Relaxed surfaces of TeHf2Ge6Nb4Sb5 (P4/nmm)

Miller indices refer to the conventional cell with roughly a = 3.7 Å, c = 51.5 Å. A slab's termination, or an adsorbate's site, needn't be the most stable one. Unless it was free, the lattice is the bulk crystal's, which may come from another functional.

A (001) slab (12 Ge, 4 Hf, 8 Nb, 10 Sb and 2 Te atoms), relaxed in r2SCAN:
36
Lattice="3.7425 0 0 0 3.7425 0 0 0 63.5341" pbc="T T F"
Te 2.807 2.807 7.492
Hf 0.936 0.936 8.859
Ge 2.807 0.936 10.962
Ge 0.936 2.807 10.962
Nb 2.807 2.807 12.994
Sb 0.936 0.936 14.158
Sb 2.807 2.807 16.007
Nb 0.936 0.936 17.178
Ge 2.807 0.936 19.223
Ge 0.936 2.807 19.223
Hf 2.807 2.807 21.348
Sb 0.936 0.936 22.568
Sb 2.807 2.807 24.461
Nb 0.936 0.936 25.632
Ge 2.807 0.936 27.643
Ge 0.936 2.807 27.643
Nb 2.807 2.807 29.671
Sb 0.936 0.936 30.834
Sb 2.807 2.807 32.7
Nb 0.936 0.936 33.863
Ge 2.807 0.936 35.891
Ge 0.936 2.807 35.891
Nb 2.807 2.807 37.903
Sb 0.936 0.936 39.074
Sb 2.807 2.807 40.966
Hf 0.936 0.936 42.186
Ge 2.807 0.936 44.311
Ge 0.936 2.807 44.311
Nb 2.807 2.807 46.356
Sb 0.936 0.936 47.527
Sb 2.807 2.807 49.376
Nb 0.936 0.936 50.54
Ge 2.807 0.936 52.573
Ge 0.936 2.807 52.573
Hf 2.807 2.807 54.675
Te 0.936 0.936 56.042

A (114) slab (48 Ge, 16 Hf, 32 Nb, 40 Sb and 8 Te atoms), relaxed in r2SCAN with the first 62 atoms held:
144
Lattice="5.2927 0 0 0 52.9109 0 0 0 27.3124" pbc="T T F"
Sb 2.646 5.759 11.429
Sb 0 33.087 11.607
Sb 0 7.572 11.799
Hf 2.646 47.05 11.758
Nb 2.646 21.489 11.94
Ge 1.323 27.85 11.889
Ge 3.97 27.85 11.889
Hf 2.646 34.282 11.852
Nb 2.646 8.719 12.034
Te 0 48.379 12.029
Ge 1.323 2.363 12.086
Ge 3.97 2.363 12.086
Sb 0 22.629 12.173
Sb 2.646 24.459 12.547
Ge 1.323 44.724 12.633
Ge 3.97 44.724 12.633
Nb 0 38.368 12.686
Te 2.646 51.619 12.691
Ge 1.323 19.237 12.831
Ge 3.97 19.237 12.831
Nb 0 25.598 12.779
Hf 0 12.805 12.868
Sb 2.646 39.515 12.92
Hf 0 0.037 12.962
Sb 2.646 14.001 13.112
Sb 0 41.328 13.29
Sb 0 15.855 13.491
Nb 2.646 42.469 13.523
Nb 2.646 29.555 13.587
Ge 1.323 36.1 13.573
Ge 3.97 36.1 13.573
Ge 1.323 10.457 13.739
Ge 3.97 10.457 13.739
Nb 2.646 17.003 13.725
Nb 2.646 4.089 13.789
Sb 0 30.702 13.822
Sb 0 5.229 14.022
Sb 2.646 32.557 14.2
Sb 2.646 7.043 14.392
Hf 0 33.753 14.444
Hf 0 46.521 14.351
Nb 0 20.959 14.533
Ge 1.323 27.321 14.482
Ge 3.97 27.321 14.482
Nb 0 8.19 14.627
Te 2.646 47.849 14.622
Ge 1.323 1.834 14.679
Ge 3.97 1.834 14.679
Sb 2.646 22.099 14.766
Sb 0 23.929 15.139
Ge 1.323 44.194 15.226
Ge 3.97 44.194 15.226
Nb 2.646 37.838 15.279
Te 0 51.09 15.283
Ge 1.323 18.707 15.424
Ge 3.97 18.707 15.424
Nb 2.646 25.069 15.372
Hf 2.646 12.275 15.461
Sb 0 38.986 15.513
Hf 2.646 52.418 15.555
Sb 0 13.471 15.705
Sb 2.646 40.799 15.883
Sb 2.646 40.266 7.527
Nb 0 39.4 7.782
Sb 0 42.515 8.053
Sb 0 31.03 8.269
Ge 1.33 37.188 8.322
Ge 3.963 37.188 8.322
Nb 2.646 43.36 8.586
Nb 2.646 30.544 8.69
Sb 2.646 33.636 8.784
Te 2.646 48.528 8.999
Ge 1.293 28.291 9.239
Ge 3.999 28.291 9.239
Hf 0 34.801 9.287
Sb 2.646 22.968 9.405
Hf 0 47.483 9.442
Ge 1.32 3.01 9.575
Ge 3.973 3.01 9.575
Nb 0 21.924 9.576
Sb 0 25.003 9.892
Ge 1.316 45.186 9.926
Ge 3.977 45.186 9.926
Te 0 52.394 10.025
Nb 2.646 38.889 10.144
Sb 0 14.406 10.219
Ge 1.316 19.72 10.192
Ge 3.976 19.72 10.192
Nb 2.646 26.078 10.267
Hf 2.646 0.658 10.414
Hf 2.646 13.311 10.439
Sb 0 40.058 10.391
Sb 2.646 41.775 10.729
Sb 2.646 16.494 10.854
Ge 1.317 36.647 10.942
Ge 3.975 36.647 10.942
Nb 0 42.971 10.982
Ge 1.343 10.892 11.124
Ge 3.949 10.892 11.124
Nb 0 30.072 11.058
Nb 0 17.479 11.211
Nb 0 4.598 11.294
Sb 2.646 31.272 11.262
Nb 0 41.96 16.018
Sb 2.646 15.285 16.05
Nb 0 29.079 16.101
Ge 1.343 35.666 16.188
Ge 3.949 35.666 16.188
Nb 0 3.586 16.33
Nb 0 16.485 16.255
Ge 1.317 9.911 16.37
Ge 3.975 9.911 16.37
Sb 2.646 30.064 16.458
Sb 2.646 4.783 16.583
Sb 0 6.5 16.922
Hf 2.646 33.246 16.873
Hf 2.646 45.899 16.898
Nb 2.646 20.48 17.046
Ge 1.316 26.837 17.121
Ge 3.976 26.837 17.121
Sb 0 32.151 17.093
Nb 2.646 7.668 17.168
Te 0 47.075 17.288
Ge 1.316 1.372 17.386
Ge 3.977 1.372 17.386
Sb 0 21.555 17.42
Nb 0 24.634 17.736
Ge 1.32 43.548 17.737
Ge 3.973 43.548 17.737
Sb 2.646 23.59 17.907
Hf 0 51.985 17.871
Hf 0 11.756 18.026
Ge 1.293 18.267 18.074
Ge 3.999 18.267 18.074
Te 2.646 50.941 18.313
Sb 2.646 12.921 18.528
Nb 2.646 16.014 18.622
Nb 2.646 3.198 18.727
Ge 1.33 9.37 18.991
Ge 3.963 9.37 18.991
Sb 0 15.528 19.044
Sb 0 4.042 19.259
Nb 0 7.158 19.53
Sb 2.646 6.292 19.785

A (113) slab (48 Ge, 16 Hf, 32 Nb, 40 Sb and 8 Te atoms), relaxed in r2SCAN with the first 53 atoms held:
144
Lattice="5.2927 0 0 2.6464 52.4456 0 0 0 25.4635" pbc="T T F"
Sb 5.293 33.714 10.917
Sb 2.646 16.997 11.034
Hf 2.646 34.92 11.102
Te 2.646 52.277 11.083
Nb 5.293 18.155 11.212
Hf 2.646 1.172 11.288
Ge 3.97 45.388 11.366
Ge 6.616 45.388 11.366
Ge 1.323 11.618 11.549
Ge 3.97 11.618 11.549
Ge 3.97 28.498 11.457
Ge 6.616 28.498 11.457
Nb 5.293 39.042 11.733
Nb 2.646 22.147 11.823
Nb 5.293 5.26 11.914
Sb 2.646 40.2 11.911
Sb 5.293 23.297 11.999
Sb 2.646 6.411 12.09
Sb 5.293 42.029 12.191
Sb 2.646 25.143 12.282
Sb 5.293 8.24 12.371
Nb 2.646 43.179 12.367
Nb 2.646 9.398 12.548
Nb 5.293 26.293 12.458
Ge 3.97 36.821 12.732
Ge 6.616 36.821 12.732
Ge 1.323 19.941 12.824
Ge 3.97 19.941 12.824
Ge 1.323 3.052 12.915
Ge 3.97 3.052 12.915
Hf 5.293 47.267 12.993
Nb 2.646 30.285 13.069
Hf 5.293 13.519 13.179
Sb 5.293 31.442 13.247
Te 2.646 48.608 13.198
Sb 2.646 14.726 13.364
Sb 2.646 33.313 13.533
Sb 5.293 16.597 13.65
Hf 5.293 34.52 13.718
Te 5.293 51.877 13.699
Nb 2.646 17.754 13.828
Hf 5.293 0.772 13.904
Ge 3.97 44.987 13.982
Ge 6.616 44.987 13.982
Ge 3.97 28.098 14.073
Ge 6.616 28.098 14.073
Ge 1.323 11.218 14.165
Ge 3.97 11.218 14.165
Nb 2.646 38.641 14.349
Nb 5.293 21.746 14.439
Nb 2.646 4.86 14.53
Sb 5.293 39.799 14.526
Sb 2.646 22.896 14.615
Te 2.65 48.842 7.528
Ge 1.323 20.705 7.694
Ge 3.971 20.704 7.694
Sb 5.301 31.516 7.679
Ge 3.92 37.688 7.697
Ge 1.331 3.962 7.786
Ge 3.962 3.962 7.786
Sb 2.646 15.389 7.753
Sb 2.614 34.228 8.042
Hf 5.292 14.295 8.127
Nb 2.65 31.083 8.134
Hf 5.296 47.92 8.139
Sb 5.293 17.618 8.337
Te 2.646 0.506 8.38
Hf 5.255 35.329 8.554
Hf 5.293 1.691 8.747
Nb 2.647 18.544 8.693
Ge 3.965 45.612 8.74
Ge 6.628 45.611 8.74
Ge 3.997 28.838 8.786
Ge 6.595 28.84 8.776
Ge 1.285 11.894 8.921
Ge 4.008 11.894 8.921
Sb 5.318 40.457 9.114
Sb 5.293 6.623 9.27
Nb 5.293 22.485 9.289
Sb 2.646 23.622 9.275
Nb 2.662 39.392 9.261
Nb 2.646 5.637 9.405
Sb 2.652 42.439 9.485
Sb 5.292 25.581 9.581
Sb 2.646 8.71 9.689
Nb 2.646 26.682 9.923
Nb 5.295 43.514 9.853
Nb 5.293 9.784 10.011
Ge 6.613 37.257 10.006
Ge 3.971 37.231 10.171
Ge 1.323 20.337 10.253
Ge 3.969 20.337 10.253
Ge 1.331 3.476 10.352
Ge 3.961 3.476 10.352
Hf 2.647 47.645 10.385
Hf 2.646 13.941 10.454
Nb 5.297 30.687 10.52
Te 5.294 49.077 10.632
Sb 5.292 15.183 10.723
Sb 2.649 31.88 10.682
Sb 5.293 6.088 14.683
Sb 5.291 24.703 14.826
Sb 2.646 41.592 14.754
Sb 2.646 7.817 14.927
Nb 5.295 42.764 14.922
Nb 2.646 25.891 15.006
Nb 5.293 9.009 15.101
Ge 6.619 36.462 15.297
Ge 3.975 36.438 15.474
Hf 2.647 46.851 15.524
Ge 1.327 19.546 15.582
Ge 3.965 19.546 15.582
Nb 5.287 29.914 15.599
Ge 1.329 2.708 15.666
Ge 3.964 2.708 15.666
Hf 2.646 13.14 15.747
Sb 2.645 30.893 15.926
Te 5.293 48.05 15.874
Hf 2.646 0.431 16.244
Sb 5.293 14.18 16.183
Nb 5.292 17.352 16.218
Hf 2.616 34.153 16.272
Sb 2.646 16.415 16.418
Sb 5.261 33.051 16.437
Ge 3.966 44.545 16.645
Ge 6.622 44.543 16.645
Ge 3.96 27.716 16.72
Ge 6.612 27.717 16.721
Te 2.646 51.859 16.726
Ge 1.314 10.806 16.832
Ge 3.979 10.806 16.831
Nb 5.322 38.273 16.816
Nb 5.293 4.612 16.903
Nb 2.645 21.451 16.868
Sb 5.291 22.426 17.322
Sb 2.679 39.203 17.26
Nb 2.649 42.376 17.324
Sb 2.646 5.482 17.42
Nb 5.288 25.526 17.388
Nb 2.646 8.625 17.486
Sb 2.641 24.556 17.638
Sb 5.294 41.469 17.576
Sb 5.293 7.781 17.79
Ge 6.509 36.134 17.781

A (113) slab (48 Ge, 16 Hf, 32 Nb, 40 Sb and 8 Te atoms), relaxed in r2SCAN with the first 55 atoms held:
144
Lattice="5.2927 0 0 2.6464 52.4456 0 0 0 25.3853" pbc="T T F"
Sb 2.646 16.997 10.773
Hf 2.646 34.92 10.841
Te 2.646 52.277 10.822
Hf 2.646 1.172 11.027
Nb 5.293 18.155 10.951
Ge 3.97 45.388 11.105
Ge 6.616 45.388 11.105
Ge 3.97 28.498 11.196
Ge 6.616 28.498 11.196
Ge 1.323 11.618 11.288
Ge 3.97 11.618 11.288
Nb 5.293 39.042 11.472
Nb 2.646 22.147 11.562
Sb 2.646 40.2 11.649
Nb 5.293 5.26 11.653
Sb 5.293 23.297 11.738
Sb 2.646 6.411 11.829
Sb 5.293 42.029 11.929
Sb 2.646 25.143 12.021
Sb 5.293 8.24 12.109
Nb 2.646 43.179 12.106
Nb 5.293 26.293 12.197
Nb 2.646 9.398 12.287
Ge 3.97 36.821 12.471
Ge 6.616 36.821 12.471
Ge 1.323 19.941 12.563
Ge 3.97 19.941 12.563
Ge 1.323 3.052 12.654
Ge 3.97 3.052 12.654
Hf 5.293 47.267 12.732
Nb 2.646 30.285 12.808
Hf 5.293 13.519 12.918
Te 2.646 48.608 12.937
Sb 5.293 31.442 12.985
Sb 2.646 14.726 13.103
Sb 2.646 33.313 13.272
Sb 5.293 16.597 13.389
Te 5.293 51.877 13.438
Hf 5.293 34.52 13.457
Hf 5.293 0.772 13.643
Nb 2.646 17.754 13.566
Ge 3.97 44.987 13.721
Ge 6.616 44.987 13.721
Ge 3.97 28.098 13.812
Ge 6.616 28.098 13.812
Ge 1.323 11.218 13.904
Ge 3.97 11.218 13.904
Nb 2.646 38.641 14.088
Nb 5.293 21.746 14.178
Nb 2.646 4.86 14.269
Sb 5.293 39.799 14.265
Sb 5.293 6.01 14.445
Sb 2.646 22.896 14.354
Sb 2.646 41.628 14.545
Sb 5.293 24.742 14.637
Te 2.646 48.831 7.262
Sb 2.646 15.365 7.518
Sb 5.293 31.767 7.539
Sb 2.646 34.233 7.81
Te 2.646 0.729 7.91
Hf 5.293 14.316 7.892
Nb 2.646 31.064 7.884
Hf 5.293 47.91 7.873
Sb 5.293 17.602 8.06
Hf 5.293 35.211 8.382
Nb 2.646 18.447 8.539
Ge 3.987 28.849 8.527
Ge 6.598 28.849 8.527
Ge 3.96 45.61 8.471
Ge 6.626 45.61 8.471
Ge 1.294 11.898 8.64
Ge 3.999 11.898 8.64
Hf 5.293 1.544 8.685
Sb 5.293 40.425 8.863
Sb 2.646 23.644 8.994
Sb 5.293 6.702 9.056
Nb 5.293 22.561 9.139
Nb 2.646 39.432 9.07
Nb 2.646 5.682 9.243
Sb 2.646 42.489 9.239
Sb 5.293 25.596 9.321
Sb 2.646 8.732 9.406
Nb 5.293 43.509 9.6
Nb 2.646 26.673 9.667
Ge 3.983 37.267 9.713
Ge 6.603 37.267 9.713
Nb 5.293 9.772 9.763
Ge 1.324 20.367 9.804
Ge 3.968 20.367 9.804
Ge 1.31 3.522 9.948
Ge 3.982 3.522 9.948
Hf 2.646 47.64 10.124
Hf 2.646 13.943 10.218
Nb 5.293 30.687 10.259
Sb 2.646 31.866 10.441
Te 5.293 49.08 10.365
Sb 5.293 15.178 10.5
Sb 5.293 33.659 10.65
Sb 2.646 7.811 14.692
Nb 5.293 42.784 14.664
Nb 5.293 8.997 14.837
Nb 2.646 25.899 14.755
Ge 3.978 36.451 15.047
Ge 6.607 36.451 15.047
Ge 1.328 19.572 15.134
Ge 3.964 19.572 15.134
Ge 1.311 2.7 15.235
Ge 3.982 2.7 15.235
Nb 5.293 29.91 15.325
Hf 2.646 46.864 15.258
Hf 2.646 13.128 15.489
Sb 2.646 30.919 15.636
Te 5.293 48.059 15.606
Sb 5.293 14.197 15.911
Sb 2.646 16.438 16.149
Nb 5.293 17.429 16.08
Hf 2.646 34.182 16.078
Hf 2.646 0.506 16.209
Sb 5.293 33.037 16.152
Te 2.646 51.714 16.221
Ge 3.964 44.576 16.395
Ge 6.622 44.576 16.395
Ge 3.97 27.739 16.469
Ge 6.616 27.739 16.469
Ge 1.325 10.807 16.568
Ge 3.968 10.807 16.568
Nb 5.293 38.262 16.602
Nb 2.646 21.359 16.698
Nb 5.293 4.511 16.783
Sb 5.293 22.402 17.042
Sb 2.646 39.219 17.004
Nb 2.646 42.417 17.09
Sb 2.646 5.415 17.21
Nb 2.646 8.634 17.239
Nb 5.293 25.569 17.183
Sb 5.293 41.496 17.324
Sb 2.646 24.58 17.398
Sb 5.293 7.705 17.49
Ge 3.991 36.132 17.599
Ge 6.595 36.132 17.599
Ge 1.323 19.189 17.695
Ge 3.97 19.189 17.695
Ge 1.316 2.41 17.813
Ge 3.976 2.41 17.813

A (111) slab (48 Ge, 16 Hf, 32 Nb, 40 Sb and 8 Te atoms), relaxed in r2SCAN with the first 54 atoms held:
144
Lattice="5.2927 0 0 2.6464 51.9088 0 0 0 25.5717" pbc="T T F"
Sb 5.293 18.253 10.882
Nb 2.646 19.422 10.941
Ge 3.97 46.397 10.993
Ge 6.616 46.397 10.993
Nb 5.293 23.455 11.147
Sb 2.646 24.617 11.206
Sb 5.293 26.482 11.302
Nb 2.646 27.644 11.361
Ge 1.323 4.702 11.515
Ge 3.97 4.702 11.515
Nb 5.293 31.677 11.567
Sb 2.646 32.847 11.627
Sb 5.293 34.737 11.723
Hf 2.646 35.956 11.785
Ge 1.323 12.953 11.936
Ge 3.97 12.953 11.936
Nb 5.293 40.12 11.998
Sb 2.646 41.29 12.058
Sb 5.293 43.138 12.152
Nb 2.646 44.3 12.211
Ge 1.323 21.362 12.365
Ge 3.97 21.362 12.365
Hf 5.293 48.431 12.422
Te 2.646 49.785 12.491
Te 2.646 1.179 12.66
Hf 5.293 2.533 12.729
Ge 3.97 29.602 12.786
Ge 6.616 29.602 12.786
Nb 2.646 6.664 12.94
Sb 5.293 7.826 12.999
Sb 2.646 9.674 13.093
Nb 5.293 10.844 13.153
Ge 3.97 38.012 13.215
Ge 6.616 38.012 13.215
Hf 2.646 15.008 13.366
Sb 5.293 16.227 13.428
Sb 2.646 18.118 13.524
Nb 5.293 19.287 13.584
Ge 3.97 46.262 13.636
Ge 6.616 46.262 13.636
Nb 2.646 23.32 13.79
Sb 5.293 24.482 13.849
Sb 2.646 26.347 13.945
Nb 5.293 27.509 14.004
Ge 1.323 4.568 14.158
Ge 3.97 4.568 14.158
Nb 2.646 31.542 14.21
Sb 5.293 32.712 14.269
Sb 2.646 34.602 14.366
Hf 5.293 35.821 14.428
Ge 1.323 12.818 14.579
Ge 3.97 12.818 14.579
Nb 2.646 39.985 14.641
Sb 5.293 41.155 14.701
Sb 5.293 7.72 7.555
Sb 2.646 10.131 7.701
Ge 4 29.883 7.729
Sb 5.292 16.395 7.816
Nb 2.647 6.966 7.95
Ge 6.651 38.337 8.05
Nb 5.293 11.012 8.126
Sb 2.643 18.593 8.116
Ge 3.945 38.335 8.054
Hf 2.646 15.348 8.231
Sb 5.282 24.694 8.438
Ge 3.981 46.404 8.397
Ge 6.602 46.41 8.398
Nb 5.289 19.481 8.51
Sb 2.603 26.741 8.518
Nb 2.636 23.637 8.704
Ge 1.327 4.86 8.813
Ge 3.966 4.86 8.813
Sb 5.336 32.763 8.843
Sb 2.654 35.026 8.834
Nb 5.244 27.764 8.867
Ge 1.324 13.044 9.127
Ge 3.969 13.043 9.128
Nb 2.704 31.801 9.078
Hf 5.299 36.138 9.138
Sb 5.296 41.24 9.266
Sb 2.646 43.519 9.341
Nb 2.65 40.206 9.463
Ge 1.322 21.515 9.575
Ge 3.964 21.516 9.58
Nb 5.293 44.447 9.678
Te 5.292 49.7 9.713
Hf 2.646 48.465 9.809
Te 5.293 1.462 9.947
Ge 6.619 29.731 9.989
Hf 2.646 2.687 10.17
Ge 3.972 29.717 10.222
Nb 5.293 6.801 10.36
Sb 2.647 8.005 10.42
Sb 5.293 9.754 10.482
Nb 2.646 10.979 10.543
Hf 5.293 15.171 10.648
Ge 3.973 38.149 10.625
Ge 6.619 38.151 10.622
Sb 2.646 16.403 10.782
Sb 2.647 42.936 14.744
Nb 5.293 44.147 14.805
Ge 1.319 21.244 14.956
Ge 3.969 21.242 14.959
Hf 2.647 48.286 15.068
Te 5.293 49.721 15.102
Te 5.293 0.966 15.263
Ge 6.62 29.46 15.345
Hf 2.646 2.422 15.36
Nb 5.293 6.574 15.464
Ge 3.975 29.454 15.599
Sb 2.646 7.654 15.718
Nb 2.647 10.75 15.71
Sb 5.293 9.714 15.891
Hf 5.292 14.836 16.016
Ge 3.964 37.902 16.026
Ge 6.623 37.903 16.02
Nb 2.641 19.208 16.123
Sb 2.646 15.947 16.301
Sb 5.288 18.17 16.265
Nb 5.284 23.16 16.342
Ge 3.984 46.047 16.373
Ge 6.603 46.047 16.373
Nb 2.594 27.383 16.503
Sb 2.635 24.242 16.595
Sb 5.25 26.328 16.745
Nb 5.367 31.434 16.699
Ge 1.332 4.605 16.801
Ge 3.96 4.605 16.802
Hf 2.647 35.624 16.931
Ge 1.347 12.64 17.144
Ge 3.949 12.636 17.143
Sb 2.711 32.327 17.054
Nb 5.295 39.908 17.06
Nb 2.647 43.951 17.216
Sb 5.29 34.577 17.289
Hf 5.293 48.178 17.378
Ge 1.314 21.108 17.536
Ge 3.961 21.109 17.54
Sb 2.648 40.772 17.501
Hf 5.293 2.374 17.627
Sb 5.294 43.029 17.552
Ge 6.618 29.347 17.837
Te 2.647 49.069 18.089
Te 2.646 1.508 18.32

A (111) slab (48 Ge, 16 Hf, 32 Nb, 40 Sb and 8 Te atoms), relaxed in r2SCAN with the first 53 atoms held:
144
Lattice="5.2927 0 0 2.6464 51.9088 0 0 0 25.5717" pbc="T T F"
Sb 5.293 34.737 10.873
Hf 2.646 35.956 10.935
Ge 1.323 12.953 11.086
Ge 3.97 12.953 11.086
Nb 5.293 40.12 11.147
Sb 2.646 41.29 11.207
Sb 5.293 43.138 11.301
Nb 2.646 44.3 11.361
Ge 1.323 21.362 11.515
Ge 3.97 21.362 11.515
Hf 5.293 48.431 11.572
Te 2.646 49.785 11.641
Te 2.646 1.179 11.809
Hf 5.293 2.533 11.879
Ge 3.97 29.602 11.935
Ge 6.616 29.602 11.935
Nb 2.646 6.664 12.089
Sb 5.293 7.826 12.149
Sb 2.646 9.674 12.243
Nb 5.293 10.844 12.303
Ge 3.97 38.012 12.365
Ge 6.616 38.012 12.365
Hf 2.646 15.008 12.515
Sb 5.293 16.227 12.578
Sb 2.646 18.118 12.674
Nb 5.293 19.287 12.734
Ge 3.97 46.262 12.786
Ge 6.616 46.262 12.786
Nb 2.646 23.32 12.94
Sb 5.293 24.482 12.999
Sb 2.646 26.347 13.094
Nb 5.293 27.509 13.153
Ge 1.323 4.568 13.307
Ge 3.97 4.568 13.307
Nb 2.646 31.542 13.359
Sb 5.293 32.712 13.419
Sb 2.646 34.602 13.516
Hf 5.293 35.821 13.578
Ge 1.323 12.818 13.728
Ge 3.97 12.818 13.728
Nb 2.646 39.985 13.79
Sb 5.293 41.155 13.85
Sb 2.646 43.003 13.944
Nb 5.293 44.165 14.004
Ge 1.323 21.227 14.158
Ge 3.97 21.227 14.158
Hf 2.646 48.296 14.215
Te 5.293 49.65 14.284
Te 5.293 1.044 14.452
Hf 2.646 2.399 14.521
Ge 3.97 29.467 14.578
Ge 6.616 29.467 14.578
Nb 5.293 6.529 14.732
Sb 5.293 24.519 7.61
Ge 3.93 46.349 7.678
Sb 2.647 26.68 7.754
Nb 2.646 23.576 7.953
Sb 5.293 32.79 8.028
Sb 2.647 35.021 7.968
Ge 1.311 4.968 8.115
Ge 3.981 4.967 8.116
Nb 5.293 27.677 8.124
Nb 2.647 31.872 8.35
Hf 5.294 36.008 8.431
Sb 5.306 41.294 8.42
Ge 1.357 13.003 8.514
Ge 3.937 13.001 8.513
Sb 2.616 43.457 8.482
Nb 2.657 40.302 8.726
Te 5.322 49.528 8.674
Ge 1.322 21.464 8.838
Ge 3.971 21.464 8.838
Nb 5.263 44.416 8.885
Te 5.293 1.567 9.058
Hf 2.677 48.467 9.09
Ge 3.974 29.727 9.176
Ge 6.612 29.727 9.176
Hf 2.646 2.801 9.294
Sb 2.646 7.734 9.318
Sb 5.293 10.003 9.47
Ge 6.616 38.196 9.549
Nb 5.292 6.786 9.562
Ge 3.976 38.192 9.561
Sb 2.646 16.234 9.679
Nb 2.647 11.003 9.763
Hf 5.293 15.095 9.839
Sb 5.293 18.368 9.989
Ge 6.622 46.341 10.063
Nb 2.646 19.406 10.192
Ge 3.983 46.351 10.207
Nb 5.293 23.449 10.362
Sb 2.646 24.648 10.422
Sb 5.293 26.417 10.5
Nb 2.646 27.631 10.551
Ge 1.316 4.731 10.717
Ge 3.977 4.731 10.717
Nb 5.292 31.703 10.752
Sb 2.646 32.879 10.838
Sb 2.646 7.761 14.76
Sb 5.293 9.504 14.843
Nb 2.646 10.728 14.918
Ge 3.974 37.896 14.962
Ge 6.614 37.897 14.954
Hf 5.293 14.895 15.228
Sb 2.646 16.145 15.227
Sb 5.293 17.965 15.25
Nb 2.646 19.144 15.311
Ge 6.63 46.086 15.354
Nb 5.293 23.187 15.496
Ge 3.975 46.069 15.494
Sb 2.646 24.296 15.737
Nb 2.647 27.416 15.729
Sb 5.293 26.304 15.834
Nb 5.293 31.384 15.904
Ge 1.314 4.494 16.072
Ge 3.978 4.494 16.072
Sb 2.647 32.38 16.15
Hf 2.646 35.749 16.228
Nb 5.297 39.837 16.328
Sb 5.292 34.595 16.401
Ge 1.335 12.644 16.543
Ge 3.957 12.644 16.543
Nb 2.633 44.04 16.486
Sb 2.648 40.848 16.648
Hf 5.318 48.073 16.692
Ge 1.341 21.142 16.85
Ge 3.951 21.142 16.85
Sb 5.283 43.02 16.757
Hf 5.293 2.294 16.887
Nb 2.646 6.497 17.119
Ge 3.973 29.35 17.156
Ge 6.613 29.351 17.156
Te 2.673 49.085 17.214
Nb 5.293 10.529 17.318
Te 2.647 1.315 17.462
Ge 3.985 37.842 17.534
Ge 6.588 37.817 17.52
Sb 5.293 7.379 17.567
Hf 2.647 14.84 17.647
Sb 2.646 9.641 17.678
Nb 5.293 19.013 17.718
Ge 6.585 45.821 17.875
Sb 5.293 15.877 18.141
Sb 2.646 18.321 18.121
